Relaxed point defects in Cd3V2O8 (Pmc21)

Each is one defect in a periodic cell, named by the atoms that it adds and removes. Nearby atoms may have rearranged, and its site needn't be the most stable one. Unless it was free, the lattice is the bulk crystal's, which may come from another functional.

One O vacancy (Cd24O63V16, charge +2), loosely relaxed in r2SCAN:
103
Lattice="-6.904 0 9.8478 -6.904 0 -9.8478 -6.904 -10.7104 0" pbc="T T T"
V -6.839 -1.375 -8.092
O -10.43 -3.859 -7.762
O -7.992 -0.642 -7.096
Cd -12.016 -9.424 -6.781
Cd -8.746 -4.215 -6.397
O -11.751 -7.911 -5.176
O -8.82 -7.619 -5.201
O -10.492 -5.358 -5.245
O -9.176 -2.393 -5.162
O -5.196 -2.2 -5.056
Cd -13.72 -6.601 -5.014
O -13.851 -9.822 -4.864
O -6.987 -4.508 -4.919
Cd -7.247 -1.329 -4.944
V -10.334 -6.944 -4.684
V -10.512 -1.432 -4.644
O -11.198 -10.344 -4.49
V -12.677 -9.275 -3.733
V -7.153 -3.983 -3.19
V -13.8 -3.944 -3.222
O -13.253 -7.741 -3.117
O -10.35 -7.031 -2.987
O -10.412 -1.368 -2.923
O -7.02 -7.617 -2.807
O -12.34 -4.595 -2.765
O -7.18 -2.233 -2.817
O -3.673 -1.791 -2.782
O -8.523 -4.705 -2.595
O -12.904 -10.199 -2.337
O -14.943 -4.741 -2.283
O -5.902 -4.64 -2.28
Cd -12.005 -6.466 -1.562
Cd -8.725 -6.631 -1.474
Cd -8.784 -1.358 -1.456
Cd -12.128 -1.336 -1.507
Cd -1.881 -1.257 -1.487
Cd -5.269 -1.349 -1.355
Cd -15.725 -6.559 -1.342
O -15.719 -8.62 -0.524
O -11.686 -8.388 -0.383
O -8.822 -8.552 -0.348
O -11.887 -3.183 -0.297
O -10.397 -0.211 -0.331
O -3.523 -0.154 -0.325
Cd -13.648 -9.332 -0.239
O -18.603 -8.453 -0.247
O -10.392 -5.564 -0.226
O -8.974 -3.187 -0.219
Cd -6.807 -9.383 -0.094
O -13.774 -6.232 -0.097
O -5.012 -3.104 -0.088
O -6.893 -6.258 0.022
Cd -13.936 -3.986 -0.023
Cd -6.979 -4.05 0.018
O -13.946 -0.902 0.037
O -7.096 -0.846 0.005
V -17.168 -9.305 0.171
V -10.311 -9.246 0.215
V -10.438 -3.941 0.305
V -3.549 -3.903 0.37
V -13.724 -6.713 1.644
V -7.061 -6.714 1.747
V -6.881 -1.34 1.738
O -17.074 -9.209 1.9
O -10.306 -9.148 1.931
O -13.652 -8.469 1.953
O -10.459 -3.771 2.015
O -6.972 -8.476 2.073
O -13.821 -3.105 2.115
O -6.973 -3.073 2.143
O -5.439 -0.694 2.228
O -8.46 -6.025 2.289
O -12.28 -0.728 2.26
O -15.106 -6.094 2.357
O -12.463 -5.971 2.43
O -5.863 -6.023 2.737
O -8.048 -0.606 2.717
Cd -15.361 -9.232 3.235
Cd -11.962 -9.466 3.373
Cd -8.708 -9.328 3.447
Cd -8.804 -3.975 3.43
Cd -12.096 -4.026 3.486
Cd -5.218 -3.975 3.488
O -10.333 -10.555 4.595
O -11.72 -7.577 4.646
O -8.845 -7.474 4.702
O -10.393 -5.103 4.692
O -5.141 -2.115 4.75
O -9.309 -1.908 4.668
O -13.691 -9.745 4.888
Cd -13.709 -6.712 4.916
O -7.12 -4.359 4.889
Cd -7.207 -1.257 4.933
V -10.323 -6.73 5.218
V -10.743 -1.364 5.429
V -13.977 -9.348 6.611
O -10.375 -6.82 6.944
O -15.393 -10.14 7.016
O -7.02 -2.22 7.052
O -12.805 -10.054 7.602
Cd -12.094 -6.623 8.326
O -10.477 -5.519 9.647
O -9.033 -3.102 9.656

One O vacancy (Cd24O63V16, charge +1, atomic moments summing to 0.9 μB), loosely relaxed in r2SCAN:
103
Lattice="-6.904 0 9.8478 -6.904 0 -9.8478 -6.904 -10.7104 0" pbc="T T T"
V -6.85 -1.398 -8.106
O -10.442 -3.861 -7.772
O -8.01 -0.66 -7.135
Cd -12.041 -9.474 -6.719
Cd -8.746 -4.213 -6.415
O -8.821 -7.635 -5.199
O -10.475 -5.35 -5.247
O -9.162 -2.378 -5.175
O -11.744 -7.901 -5.14
O -5.203 -2.256 -5.052
O -13.843 -9.837 -4.949
Cd -13.715 -6.612 -4.909
O -7.006 -4.525 -4.928
Cd -7.221 -1.316 -4.927
V -10.327 -6.939 -4.675
V -10.502 -1.43 -4.644
O -11.166 -10.427 -4.538
V -12.672 -9.255 -3.79
V -7.15 -3.994 -3.197
V -13.798 -3.922 -3.223
O -13.311 -7.708 -3.016
O -10.32 -7.009 -2.981
O -10.392 -1.372 -2.921
O -7.011 -7.611 -2.807
O -7.193 -2.256 -2.82
O -3.653 -1.828 -2.779
O -12.347 -4.568 -2.737
O -8.513 -4.712 -2.579
O -12.959 -10.199 -2.301
O -14.962 -4.706 -2.295
O -5.887 -4.649 -2.301
Cd -12.023 -6.494 -1.583
Cd -8.717 -6.621 -1.45
Cd -12.115 -1.327 -1.513
Cd -8.757 -1.318 -1.452
Cd -1.881 -1.252 -1.503
Cd -15.699 -6.563 -1.393
Cd -5.259 -1.282 -1.377
O -15.773 -8.577 -0.474
Cd -13.671 -9.285 -0.413
O -8.801 -8.535 -0.339
O -11.649 -8.371 -0.339
O -11.895 -3.164 -0.288
O -10.399 -0.199 -0.327
O -3.488 -0.146 -0.309
O -18.633 -8.446 -0.224
O -10.412 -5.551 -0.244
O -8.985 -3.174 -0.232
O -2.127 -3.09 -0.187
Cd -6.813 -9.4 -0.075
O -13.787 -6.219 -0.091
O -5.002 -3.077 -0.121
O -6.884 -6.226 0.048
Cd -13.937 -3.988 -0.04
Cd -6.976 -4.016 0.003
O -13.943 -0.914 0.02
O -7.098 -0.858 0.034
V -17.199 -9.296 0.206
V -10.288 -9.238 0.232
V -10.444 -3.932 0.296
V -3.553 -3.89 0.356
V -13.734 -6.73 1.638
V -6.866 -1.335 1.746
V -7.056 -6.709 1.771
O -17.117 -9.218 1.937
O -13.662 -8.489 1.899
O -10.277 -9.135 1.952
O -10.458 -3.785 2.007
O -6.962 -8.471 2.074
O -13.84 -3.131 2.106
O -6.966 -3.074 2.142
O -5.417 -0.703 2.238
O -8.464 -6.027 2.307
O -12.291 -0.761 2.251
O -15.118 -6.125 2.365
O -12.476 -5.994 2.44
O -8.034 -0.602 2.734
O -5.872 -6.03 2.781
Cd -15.361 -9.225 3.212
Cd -11.963 -9.462 3.345
Cd -8.802 -3.98 3.434
Cd -8.69 -9.334 3.464
Cd -12.103 -4.043 3.473
Cd -5.219 -3.983 3.496
O -10.34 -10.551 4.601
O -11.726 -7.588 4.636
O -8.857 -7.467 4.707
O -10.403 -5.108 4.691
O -9.29 -1.968 4.662
O -5.132 -2.118 4.757
O -13.681 -9.735 4.883
Cd -13.714 -6.721 4.907
O -7.109 -4.358 4.896
Cd -7.211 -1.248 4.918
V -10.335 -6.735 5.215
V -10.736 -1.419 5.425
V -13.969 -9.34 6.607
O -10.391 -6.826 6.943
O -15.388 -10.126 7.009
O -7.012 -2.196 7.042
O -12.8 -10.051 7.598
Cd -12.094 -6.618 8.345
O -10.465 -5.502 9.622

One Cd vacancy (Cd23O64V16, charge -2), loosely relaxed in r2SCAN:
103
Lattice="-6.904 0 9.8478 -6.904 0 -9.8478 -6.904 -10.7104 0" pbc="T T T"
V -6.906 -1.398 -8.162
O -10.356 -3.803 -7.875
O -13.808 -8.384 -7.545
O -8.242 -0.714 -7.417
Cd -12.04 -9.438 -6.499
Cd -8.688 -4.064 -6.456
O -11.787 -7.607 -5.193
O -8.911 -7.595 -5.188
O -10.358 -5.183 -5.224
Cd -13.807 -6.741 -5.124
O -8.91 -2.263 -5.139
Cd -6.897 -1.355 -5.058
O -13.809 -9.854 -4.979
O -6.901 -4.479 -4.987
V -10.355 -6.796 -4.66
V -10.363 -1.452 -4.634
V -13.806 -9.333 -3.255
V -13.807 -3.984 -3.266
V -6.904 -3.997 -3.245
O -13.807 -7.593 -2.899
O -10.355 -6.872 -2.948
O -6.902 -2.256 -2.864
O -10.396 -1.528 -2.922
O -3.407 -1.533 -2.922
O -15.123 -10.029 -2.497
O -12.483 -10.03 -2.507
O -12.487 -4.684 -2.517
O -8.223 -4.703 -2.506
O -5.588 -4.704 -2.499
Cd -8.639 -6.717 -1.544
Cd -15.592 -6.609 -1.512
Cd -12.023 -6.614 -1.512
Cd -8.685 -1.29 -1.537
Cd -5.12 -1.288 -1.539
Cd -12.024 -1.121 -1.412
Cd -1.782 -1.121 -1.411
O -18.58 -8.458 -0.298
O -9.041 -8.461 -0.303
O -10.326 -5.524 -0.291
O -11.741 -3.116 -0.317
O -8.864 -3.119 -0.266
O -4.941 -3.115 -0.263
O -10.284 -0.161 -0.286
O -3.524 -0.163 -0.285
O -15.752 -8.421 -0.247
O -11.869 -8.425 -0.247
Cd -13.807 -3.878 -0.152
Cd -13.812 -9.39 -0.094
O -6.904 -6.278 -0.093
O -13.808 -6.132 -0.053
Cd -6.901 -4.083 -0.078
O -13.806 -1.172 -0.054
O -6.902 -0.889 -0.072
V -10.324 -3.912 0.25
V -17.218 -9.236 0.27
V -10.401 -9.238 0.27
V -3.483 -3.91 0.251
V -6.902 -6.762 1.662
V -13.809 -6.709 1.66
V -6.903 -1.387 1.664
O -17.243 -9.139 2.002
O -10.375 -9.135 2.001
O -10.355 -3.804 1.971
O -13.809 -8.443 2.059
O -13.808 -3.142 2.112
O -6.903 -3.119 2.064
O -15.126 -6.032 2.435
O -12.491 -6.036 2.436
O -8.218 -5.996 2.37
O -5.584 -6 2.368
O -12.48 -0.716 2.444
O -8.222 -0.687 2.407
O -5.584 -0.688 2.41
Cd -8.671 -9.439 3.346
Cd -15.595 -9.438 3.398
Cd -12.02 -9.437 3.397
Cd -12.022 -4.066 3.39
Cd -8.678 -4.07 3.39
Cd -5.127 -4.073 3.39
O -17.273 -10.561 4.643
O -10.338 -10.558 4.643
O -10.35 -5.183 4.622
O -11.796 -7.596 4.659
O -8.921 -7.609 4.656
O -11.79 -2.267 4.707
O -8.892 -2.24 4.656
O -4.904 -2.24 4.654
O -13.807 -9.804 4.802
Cd -13.806 -6.698 4.773
O -6.901 -4.504 4.843
Cd -6.897 -1.309 4.892
V -10.352 -6.797 5.187
V -10.339 -1.454 5.214
V -13.807 -9.327 6.568
O -13.806 -7.578 6.918
O -10.355 -6.871 6.9
O -6.9 -2.263 6.976
O -15.155 -10.056 7.202
O -12.457 -10.056 7.199
O -8.227 -4.68 7.327
Cd -12.072 -6.717 8.304
O -8.969 -3.115 9.531
O -10.386 -5.521 9.557

One Cd vacancy (Cd23O64V16, charge -1, atomic moments summing to 0.9 μB), loosely relaxed in r2SCAN:
103
Lattice="-6.904 0 9.8478 -6.904 0 -9.8478 -6.904 -10.7104 0" pbc="T T T"
V -6.906 -1.393 -8.166
O -10.353 -3.803 -7.88
O -13.808 -8.384 -7.539
O -8.243 -0.706 -7.425
Cd -12.043 -9.44 -6.489
Cd -8.689 -4.067 -6.454
O -11.787 -7.61 -5.189
O -8.909 -7.602 -5.183
O -10.357 -5.188 -5.223
Cd -13.807 -6.741 -5.12
O -8.914 -2.256 -5.146
Cd -6.897 -1.359 -5.051
O -13.809 -9.86 -4.972
O -6.901 -4.477 -4.987
V -10.354 -6.8 -4.659
V -10.366 -1.449 -4.637
V -13.805 -9.334 -3.25
V -13.807 -3.982 -3.268
V -6.903 -4.002 -3.245
O -13.806 -7.592 -2.893
O -10.355 -6.876 -2.944
O -6.902 -2.262 -2.863
O -10.396 -1.525 -2.922
O -3.407 -1.531 -2.922
O -15.122 -10.027 -2.487
O -12.483 -10.029 -2.498
O -12.488 -4.68 -2.514
O -8.224 -4.708 -2.506
O -5.587 -4.709 -2.499
Cd -8.642 -6.707 -1.54
Cd -15.588 -6.607 -1.516
Cd -12.027 -6.611 -1.515
Cd -8.679 -1.295 -1.541
Cd -5.126 -1.293 -1.543
Cd -12.025 -1.134 -1.42
Cd -1.78 -1.134 -1.419
O -18.588 -8.467 -0.304
O -9.035 -8.465 -0.307
O -10.331 -5.523 -0.292
O -11.744 -3.115 -0.328
O -8.865 -3.121 -0.268
O -4.94 -3.117 -0.266
O -10.289 -0.16 -0.285
O -3.519 -0.161 -0.285
O -15.759 -8.419 -0.248
O -11.864 -8.423 -0.248
Cd -13.813 -9.39 -0.099
O -6.904 -6.281 -0.095
O -13.808 -6.138 -0.055
Cd -6.901 -4.083 -0.066
Cd -13.807 -3.887 -0.144
O -13.805 -1.164 -0.063
O -6.902 -0.889 -0.072
V -10.324 -3.909 0.248
V -3.482 -3.907 0.249
V -17.218 -9.235 0.271
V -10.402 -9.236 0.27
V -6.903 -6.764 1.663
V -13.809 -6.712 1.66
V -6.903 -1.382 1.665
O -17.248 -9.131 2.002
O -10.371 -9.128 2.001
O -10.357 -3.803 1.967
O -13.809 -8.449 2.053
O -13.808 -3.133 2.112
O -6.903 -3.111 2.069
O -15.125 -6.036 2.437
O -12.492 -6.04 2.438
O -8.218 -5.996 2.368
O -5.584 -6 2.366
O -12.478 -0.709 2.438
O -8.225 -0.677 2.404
O -5.584 -0.679 2.408
Cd -15.593 -9.435 3.396
Cd -12.022 -9.433 3.395
Cd -8.669 -9.439 3.356
Cd -12.02 -4.07 3.392
Cd -8.681 -4.072 3.391
Cd -5.124 -4.074 3.39
O -17.267 -10.555 4.643
O -10.345 -10.552 4.643
O -10.351 -5.188 4.623
O -11.798 -7.601 4.663
O -8.921 -7.612 4.661
O -11.786 -2.261 4.7
O -8.892 -2.239 4.656
O -4.904 -2.239 4.654
O -13.807 -9.802 4.806
Cd -13.806 -6.697 4.769
O -6.901 -4.503 4.845
Cd -6.897 -1.314 4.88
V -10.354 -6.8 5.189
V -10.336 -1.452 5.211
V -13.807 -9.327 6.571
O -13.806 -7.585 6.921
O -10.356 -6.875 6.904
O -6.901 -2.26 6.974
O -15.156 -10.061 7.206
O -12.456 -10.061 7.203
O -8.227 -4.676 7.33
Cd -12.068 -6.707 8.309
O -8.965 -3.113 9.521
O -10.381 -5.521 9.555

One V vacancy (Cd24O64V15, charge -5), loosely relaxed in r2SCAN:
103
Lattice="-6.904 0 9.8478 -6.904 0 -9.8478 -6.904 -10.7104 0" pbc="T T T"
V -6.901 -1.398 -8.283
O -10.394 -3.779 -7.817
O -8.266 -0.656 -7.712
Cd -11.986 -9.471 -6.551
Cd -12.048 -4.24 -6.351
Cd -8.676 -3.917 -6.395
O -13.81 -9.863 -5.568
O -11.751 -7.616 -5.192
O -10.322 -5.196 -5.191
O -8.823 -2.103 -5.15
O -8.889 -7.624 -5.099
O -4.971 -2.104 -5.147
O -6.906 -4.442 -4.998
V -10.334 -1.434 -4.673
V -10.367 -6.823 -4.623
Cd -13.811 -8.415 -4.06
Cd -6.898 -0.764 -4.132
V -6.902 -4.058 -3.241
V -13.789 -3.921 -3.234
O -10.456 -1.671 -2.969
O -3.337 -1.662 -2.969
O -10.398 -6.896 -2.899
O -15.222 -10.296 -2.824
O -12.382 -10.299 -2.824
O -8.245 -4.797 -2.568
O -5.554 -4.796 -2.578
O -6.901 -2.446 -2.601
O -12.441 -4.534 -2.451
O -8.192 -9.992 -2.427
O -13.806 -7.355 -2.306
Cd -12.036 -1.293 -1.567
Cd -8.7 -6.663 -1.521
Cd -8.771 -1.185 -1.516
Cd -5.032 -1.191 -1.515
Cd -15.587 -6.558 -1.415
Cd -12.025 -6.554 -1.421
Cd -13.804 -9.425 -1.313
O -15.806 -8.564 -0.311
O -11.826 -8.563 -0.302
O -18.694 -8.463 -0.289
O -8.945 -8.449 -0.274
O -8.962 -3.084 -0.304
O -4.863 -3.09 -0.296
Cd -6.919 -9.414 -0.165
O -6.905 -6.127 -0.16
O -10.38 -5.504 -0.227
O -11.812 -3.079 -0.19
O -13.802 -0.939 -0.209
O -10.436 -0.194 -0.23
O -3.377 -0.19 -0.227
Cd -13.821 -3.993 -0.146
Cd -6.914 -3.882 -0.137
O -6.902 -0.91 -0.058
O -13.801 -6.145 0.133
V -17.245 -9.269 0.257
V -10.387 -9.267 0.266
V -10.367 -3.88 0.312
V -3.455 -3.88 0.322
V -6.906 -6.671 1.579
V -6.927 -1.317 1.647
O -6.908 -8.399 1.821
V -13.81 -6.648 1.837
O -17.221 -9.08 1.977
O -10.413 -9.09 1.987
O -10.336 -3.775 2.021
O -13.811 -3.124 2.025
O -6.924 -3.065 2.034
O -12.439 -0.665 2.145
O -13.812 -8.323 2.341
O -8.269 -5.986 2.255
O -5.541 -5.992 2.257
O -8.265 -0.635 2.394
O -5.61 -0.643 2.444
O -15.143 -5.928 2.561
O -12.484 -5.931 2.578
Cd -8.736 -9.474 3.301
Cd -15.565 -9.404 3.407
Cd -12.063 -9.405 3.419
Cd -8.672 -4.224 3.483
Cd -12.042 -3.913 3.453
O -8.981 -2.26 4.536
O -4.812 -2.278 4.54
O -17.172 -10.519 4.628
O -10.444 -10.528 4.627
O -8.957 -7.609 4.655
O -10.387 -5.189 4.65
Cd -6.893 -1.476 4.657
O -11.818 -7.623 4.753
Cd -13.806 -6.669 4.798
O -13.821 -9.938 4.902
O -6.913 -4.29 4.896
V -10.341 -6.815 5.223
V -10.367 -1.425 5.174
V -13.794 -9.344 6.592
O -10.306 -6.87 6.947
O -6.892 -2.155 6.904
O -13.799 -7.609 6.96
O -12.459 -9.993 7.357
O -8.204 -4.529 7.461
Cd -12.008 -6.659 8.329
Cd -8.668 -1.299 8.287
O -10.333 -5.503 9.624
O -8.922 -3.066 9.675

One V vacancy (Cd24O64V15, charge -4, atomic moments summing to 0.9 μB), loosely relaxed in r2SCAN:
103
Lattice="-6.904 0 9.8478 -6.904 0 -9.8478 -6.904 -10.7104 0" pbc="T T T"
V -6.902 -1.394 -8.285
O -10.393 -3.779 -7.805
O -8.263 -0.642 -7.718
Cd -12.017 -9.424 -6.593
Cd -8.671 -3.947 -6.394
Cd -12.039 -4.245 -6.341
O -13.811 -9.862 -5.547
O -11.759 -7.622 -5.179
O -10.316 -5.204 -5.189
O -8.796 -2.111 -5.165
O -4.992 -2.112 -5.161
O -8.893 -7.637 -5.098
O -6.906 -4.46 -4.972
V -10.31 -1.425 -4.691
V -10.367 -6.831 -4.621
Cd -6.898 -0.905 -4.333
Cd -13.805 -8.429 -4.019
V -6.898 -4.064 -3.22
V -13.768 -3.896 -3.249
O -10.373 -1.569 -2.972
O -3.418 -1.558 -2.97
O -10.394 -6.9 -2.897
O -14.977 -10.312 -2.788
O -12.636 -10.32 -2.786
O -6.899 -2.419 -2.643
O -8.237 -4.782 -2.523
O -5.551 -4.78 -2.539
O -12.405 -4.513 -2.503
O -8.182 -10.004 -2.432
O -13.805 -7.379 -2.254
Cd -12.016 -1.299 -1.583
Cd -8.698 -6.682 -1.526
Cd -8.704 -1.228 -1.504
Cd -5.098 -1.237 -1.501
Cd -15.588 -6.503 -1.42
Cd -12.023 -6.496 -1.432
Cd -13.809 -9.324 -1.081
O -18.707 -8.494 -0.295
O -15.829 -8.523 -0.328
O -11.807 -8.519 -0.316
O -8.937 -8.475 -0.275
O -8.936 -3.092 -0.277
O -4.903 -3.101 -0.261
O -10.384 -0.197 -0.284
O -3.432 -0.191 -0.285
Cd -6.923 -9.438 -0.168
O -6.904 -6.181 -0.161
O -10.365 -5.502 -0.221
O -11.799 -3.084 -0.21
O -13.801 -0.965 -0.217
Cd -13.833 -3.959 -0.135
Cd -6.923 -3.961 -0.079
O -6.901 -0.821 -0.044
O -13.797 -6.113 0.137
V -17.246 -9.278 0.237
V -10.39 -9.276 0.247
V -10.36 -3.879 0.318
V -3.474 -3.877 0.333
V -6.911 -6.684 1.585
V -6.943 -1.31 1.655
O -6.912 -8.415 1.836
V -13.81 -6.658 1.829
O -17.22 -9.111 1.954
O -10.419 -9.128 1.967
O -10.345 -3.774 2.027
O -13.814 -3.119 2.036
O -6.94 -3.053 2.034
O -12.443 -0.654 2.142
O -8.273 -5.985 2.247
O -13.813 -8.351 2.276
O -5.549 -5.991 2.253
O -8.282 -0.644 2.405
O -5.634 -0.657 2.485
O -15.143 -5.957 2.572
O -12.486 -5.962 2.596
Cd -8.708 -9.428 3.263
Cd -15.572 -9.399 3.399
Cd -12.059 -9.401 3.412
Cd -8.682 -4.219 3.485
Cd -12.048 -3.942 3.453
O -17.223 -10.51 4.614
O -10.397 -10.525 4.607
O -4.795 -2.28 4.578
O -8.988 -2.249 4.574
O -8.945 -7.617 4.67
O -10.386 -5.197 4.652
Cd -6.886 -1.469 4.652
O -11.808 -7.638 4.757
Cd -13.803 -6.686 4.793
O -13.825 -9.927 4.888
O -6.916 -4.249 4.877
V -10.335 -6.822 5.224
V -10.388 -1.413 5.157
V -13.787 -9.349 6.584
O -10.302 -6.874 6.95
O -6.879 -2.134 6.903
O -13.794 -7.614 6.959
O -12.445 -10.005 7.33
O -8.173 -4.505 7.462
Cd -12.006 -6.676 8.325
Cd -8.683 -1.309 8.265
O -10.349 -5.497 9.631
O -8.952 -3.056 9.661

One interstitial O atom (Cd24O65V16, charge -2), relaxed in r2SCAN:
105
Lattice="-6.904 0 9.8478 -6.904 0 -9.8478 -6.904 -10.7104 0" pbc="T T T"
V -6.993 -1.332 -8.174
O -10.386 -3.711 -7.842
O -8.36 -0.525 -7.667
O -5.712 -0.622 -7.35
Cd -12.043 -9.449 -6.405
Cd -8.689 -4.124 -6.417
O -8.819 -2.201 -5.25
O -11.707 -7.63 -5.231
O -8.869 -7.51 -5.175
O -10.385 -5.16 -5.228
Cd -13.709 -6.698 -5.058
Cd -6.74 -1.453 -5.096
O -13.858 -9.923 -4.99
O -6.862 -4.402 -4.945
V -10.271 -1.443 -4.668
V -10.33 -6.773 -4.64
V -13.618 -9.354 -3.292
V -13.941 -3.951 -3.252
V -6.961 -3.945 -3.22
O -13.582 -7.636 -3.015
O -3.426 -1.591 -3.001
O -10.397 -6.837 -2.924
O -6.874 -2.208 -2.855
O -10.214 -1.509 -2.949
O -12.187 -10.049 -2.802
O -6.865 -7.606 -2.763
O -8.369 -4.62 -2.637
O -12.773 -4.68 -2.282
O -5.749 -4.709 -2.33
O -14.804 -9.986 -2.247
Cd -11.988 -1.243 -1.62
Cd -8.661 -6.582 -1.542
Cd -8.637 -1.221 -1.451
Cd -5.088 -1.158 -1.545
Cd -12.005 -6.598 -1.356
Cd -15.629 -6.454 -1.421
O -11.798 -8.637 -0.36
O -16.193 -8.436 -0.42
O -11.614 -3.001 -0.355
O -18.975 -8.602 -0.277
O -10.229 -5.467 -0.343
O -4.803 -3.003 -0.291
O -10.407 -0.219 -0.275
O -3.346 -0.217 -0.292
Cd -14.035 -9.197 -0.157
O -8.988 -8.384 -0.243
O -13.922 -6.888 -0.235
O -8.78 -3.092 -0.249
Cd -6.774 -3.969 -0.076
Cd -13.673 -3.9 -0.109
O -13.749 -1.001 -0.098
Cd -7.132 -9.486 0.001
O -6.923 -6.19 -0.009
O -6.791 -0.803 -0.013
V -17.464 -9.306 0.249
V -10.373 -9.305 0.267
V -10.262 -3.864 0.255
V -3.424 -3.858 0.298
O -12.633 -5.274 1.119
V -13.793 -6.574 1.649
V -7.05 -6.722 1.706
V -6.98 -1.31 1.695
O -13.982 -8.478 1.945
O -10.445 -9.167 1.987
O -17.362 -9.122 1.966
O -15.237 -5.833 2.033
O -10.293 -3.755 1.974
O -7.026 -8.443 2.106
O -6.902 -3.06 2.068
O -13.922 -2.987 2.21
O -8.411 -0.672 2.242
O -8.425 -6.046 2.353
O -5.795 -6.014 2.583
O -5.806 -0.588 2.681
O -12.858 -6.545 3.15
Cd -12.073 -4.332 3.198
Cd -15.614 -9.348 3.3
Cd -12.234 -9.14 3.254
Cd -8.769 -9.43 3.449
Cd -5.146 -4.031 3.401
Cd -8.718 -4.115 3.451
O -11.656 -2.369 4.535
O -17.214 -10.602 4.575
O -10.344 -10.564 4.625
O -10.439 -5.326 4.571
O -8.774 -2.24 4.642
O -4.823 -2.281 4.723
O -8.812 -7.608 4.759
Cd -6.777 -1.265 4.783
O -13.954 -9.765 4.9
O -6.886 -4.482 4.882
O -11.641 -7.876 4.981
Cd -13.722 -6.677 5.084
V -10.279 -1.507 5.123
V -10.297 -6.878 5.294
V -13.718 -9.343 6.617
O -6.922 -2.21 6.944
O -10.322 -6.779 7.015
O -12.303 -10.068 7.093
O -8.474 -4.561 7.161
O -14.911 -10.054 7.566
Cd -8.68 -1.356 8.283
Cd -12.031 -6.689 8.417
O -8.823 -3.188 9.583
O -10.475 -5.483 9.656

One interstitial O atom (Cd24O65V16, charge -1, atomic moments summing to 0.9 μB), relaxed in r2SCAN:
105
Lattice="-6.904 0 9.8478 -6.904 0 -9.8478 -6.904 -10.7104 0" pbc="T T T"
V -6.998 -1.357 -8.173
O -10.37 -3.763 -7.857
O -8.383 -0.595 -7.655
O -5.751 -0.651 -7.292
Cd -12.061 -9.439 -6.423
Cd -8.673 -4.117 -6.438
O -8.826 -2.187 -5.252
O -11.722 -7.627 -5.228
O -8.855 -7.529 -5.211
O -10.362 -5.174 -5.244
Cd -13.738 -6.7 -5.071
Cd -6.757 -1.411 -5.066
O -13.876 -9.887 -4.985
O -6.891 -4.387 -4.934
V -10.319 -6.787 -4.673
V -10.281 -1.44 -4.677
V -13.65 -9.328 -3.284
V -13.96 -3.957 -3.235
V -6.979 -3.931 -3.21
O -13.64 -7.599 -2.989
O -10.364 -6.85 -2.955
O -3.405 -1.564 -2.982
O -10.237 -1.49 -2.959
O -12.223 -10.018 -2.781
O -6.874 -7.603 -2.792
O -6.886 -2.191 -2.844
O -8.387 -4.594 -2.621
O -14.836 -9.971 -2.255
O -5.763 -4.696 -2.324
O -12.818 -4.686 -2.222
Cd -11.992 -1.243 -1.594
Cd -5.088 -1.159 -1.551
Cd -8.658 -6.567 -1.547
Cd -15.633 -6.494 -1.51
Cd -8.638 -1.223 -1.47
Cd -11.986 -6.63 -1.445
O -10.253 -5.45 -0.357
O -18.919 -8.577 -0.272
O -11.85 -8.592 -0.338
O -16.089 -8.417 -0.347
O -9.005 -8.372 -0.254
O -15.694 -3.213 -0.257
O -11.646 -3.019 -0.318
O -4.779 -3.001 -0.294
O -10.384 -0.189 -0.289
O -3.369 -0.18 -0.298
O -13.917 -6.688 -0.224
O -8.774 -3.078 -0.243
Cd -14.002 -9.213 -0.148
Cd -13.656 -4.005 -0.058
Cd -6.757 -3.975 -0.096
O -13.737 -0.953 -0.077
Cd -7.109 -9.444 -0.032
O -6.926 -6.198 -0.02
O -6.794 -0.791 -0.012
V -17.416 -9.284 0.257
V -10.396 -9.274 0.257
V -10.252 -3.852 0.255
V -3.406 -3.879 0.28
O -12.544 -5.416 1.215
V -13.86 -6.68 1.639
V -7.042 -6.727 1.696
V -6.991 -1.337 1.686
O -17.346 -9.156 1.977
O -10.441 -9.163 1.974
O -13.918 -8.454 2.028
O -10.289 -3.758 1.975
O -7.022 -8.458 2.087
O -15.275 -5.929 2.062
O -6.913 -3.089 2.051
O -13.891 -3.047 2.154
O -8.409 -0.681 2.242
O -8.408 -6.05 2.358
O -5.78 -6.029 2.568
O -5.802 -0.651 2.673
O -12.825 -6.319 3.086
Cd -12.023 -4.215 3.285
Cd -8.751 -9.452 3.416
Cd -15.629 -9.412 3.351
Cd -12.133 -9.325 3.361
Cd -8.68 -4.1 3.432
Cd -5.132 -4.048 3.391
O -17.236 -10.591 4.593
O -10.382 -10.552 4.597
O -10.387 -5.279 4.607
O -11.678 -2.35 4.592
O -8.79 -2.234 4.64
O -8.848 -7.615 4.716
O -4.814 -2.294 4.713
Cd -6.782 -1.305 4.814
O -13.938 -9.799 4.898
O -11.722 -7.772 4.865
O -6.861 -4.48 4.899
Cd -13.742 -6.658 5.034
V -10.281 -1.493 5.145
V -10.316 -6.861 5.25
V -13.729 -9.344 6.619
O -10.353 -6.85 6.972
O -6.931 -2.217 6.956
O -12.312 -10.054 7.112
O -8.511 -4.564 7.124
O -14.92 -10.052 7.57
Cd -8.67 -1.356 8.325
Cd -12.039 -6.682 8.392
O -10.453 -5.493 9.605
